Relaxed surfaces of LaRhPdSi2 (I-4m2)

Miller indices refer to the conventional cell with roughly a = 4.2 Å, c = 10.1 Å. A slab's termination, or an adsorbate's site, needn't be the most stable one. Unless it was free, the lattice is the bulk crystal's, which may come from another functional.

A (103) slab (6 La, 6 Pd, 6 Rh and 12 Si atoms), relaxed in r2SCAN with the first 10 atoms held:
30
Lattice="4.1921 0 0 -2.0961 8.0817 0 0 0 30.1235" pbc="T T F"
Rh 0 3.153 13.087
Si 0 0.712 13.401
La 0 6.378 13.745
Si 2.096 3.962 14.09
Pd 2.096 1.522 14.403
Rh 2.096 7.973 15.72
Si 2.096 5.532 16.034
La 0 3.116 16.378
Si 2.096 0.701 16.723
Pd 0 6.342 17.037
Rh 2.096 1.529 8.194
Si 0 7.241 8.281
La 2.096 4.869 8.395
Si 0 2.442 8.732
Pd 2.096 7.973 9.184
Rh 0 6.378 10.503
Si 0 3.975 10.721
La 2.096 1.583 11.093
Si 2.096 7.215 11.489
Pd 2.096 4.753 11.741
Rh 2.096 4.755 18.405
Si 2.096 2.286 18.654
La 2.096 7.926 18.987
Si 0 5.536 19.411
Pd 0 3.104 19.626
Rh 2.096 1.534 20.963
Si 0 7.06 21.336
La 2.096 4.601 21.713
Si 0 2.24 21.888
Pd 2.096 7.957 21.986

A (001) slab (3 La, 3 Pd, 3 Rh and 6 Si atoms), relaxed in r2SCAN with the first 5 atoms held:
15
Lattice="4.1921 0 0 0 4.1921 0 0 0 29.6207" pbc="T T F"
La 2.096 2.096 12.897
Si 0 0 14.146
Rh 2.096 0 15.435
Pd 0 2.096 15.435
Si 2.096 2.096 16.724
La 0 0 7.993
Si 2.096 2.096 9.083
Rh 0 2.096 10.317
Pd 2.096 0 10.372
Si 0 0 11.676
La 0 0 17.922
Si 2.096 2.096 19.224
Pd 2.096 0 20.506
Rh 0 2.096 20.503
Si 0 0 21.569

A (112) slab (6 La, 6 Pd, 6 Rh and 12 Si atoms), relaxed in r2SCAN:
30
Lattice="5.8788 0 0 0 5.9286 0 0 0 29.6993" pbc="T T F"
Si 3.35 5.869 7.938
La 4.521 2.969 8.299
Pd 1.54 1.425 8.583
Rh 1.519 4.539 8.66
Si 5.492 0.012 9.077
Si 1.804 2.958 10.375
Rh 5.809 1.505 11.034
Pd 5.798 4.433 11.046
La 2.889 5.915 11.02
Si 3.958 2.961 11.621
Si 0.296 0.007 12.94
Pd 4.324 1.491 13.578
La 1.403 2.965 13.558
Rh 4.333 4.447 13.577
Si 2.472 0.003 14.202
Si 4.701 2.968 15.497
La 5.771 0.001 16.141
Rh 2.841 1.483 16.122
Pd 2.85 4.456 16.121
Si 0.998 2.972 16.759
Si 3.215 5.925 18.078
Pd 1.376 1.468 18.654
La 4.285 2.951 18.679
Rh 1.365 4.469 18.665
Si 5.37 5.922 19.325
Si 1.682 2.976 20.622
Rh 5.655 1.574 21.039
Pd 5.633 4.389 21.117
La 2.653 0.005 21.4
Si 3.823 2.905 21.761

A (104) slab (10 La, 10 Pd, 10 Rh and 20 Si atoms), relaxed in r2SCAN with the first 15 atoms held:
50
Lattice="4.1921 0 0 0 19.6029 0 0 0 26.5304" pbc="T T F"
Pd 0 8.367 12.18
Si 0 10.827 12.196
La 2.096 13.267 12.18
Si 0 15.708 12.163
Rh 0 18.168 12.18
Si 2.096 4.113 13.248
La 0 1.673 13.265
Rh 2.096 6.574 13.265
Pd 2.096 16.375 13.265
Si 2.096 18.836 13.282
Si 0 12.122 14.334
Pd 0 4.781 14.351
Si 0 7.241 14.368
La 2.096 9.681 14.351
Rh 0 14.582 14.351
La 2.096 0.961 8.009
Si 0 3.257 7.962
Rh 0 5.621 8.188
Si 2.096 6.441 8.861
La 0 8.893 8.853
Pd 2.096 3.867 8.979
Si 2.096 11.264 9.048
Rh 2.096 13.62 9.282
Pd 0 11.872 10.034
Si 0 14.448 9.954
La 2.096 16.867 9.995
Si 0 19.265 9.964
Rh 0 2.082 10.054
Si 2.096 7.702 11.035
Pd 2.096 0.318 11.115
La 0 5.291 11.066
Rh 2.096 10.105 11.124
Si 2.096 2.802 11.183
Si 2.096 0.541 15.425
Pd 2.096 12.823 15.396
La 0 17.65 15.392
Rh 2.096 3.007 15.453
Si 2.096 15.252 15.499
Pd 0 1.246 16.511
Si 0 3.639 16.461
Si 0 8.478 16.517
Rh 0 11.057 16.507
La 2.096 6.021 16.57
Pd 2.096 9.279 17.309
Si 2.096 11.645 17.514
La 0 14.011 17.644
Si 2.096 16.531 17.607
Rh 2.096 19.055 17.581
Pd 0 17.251 18.431
Si 0 19.58 18.499
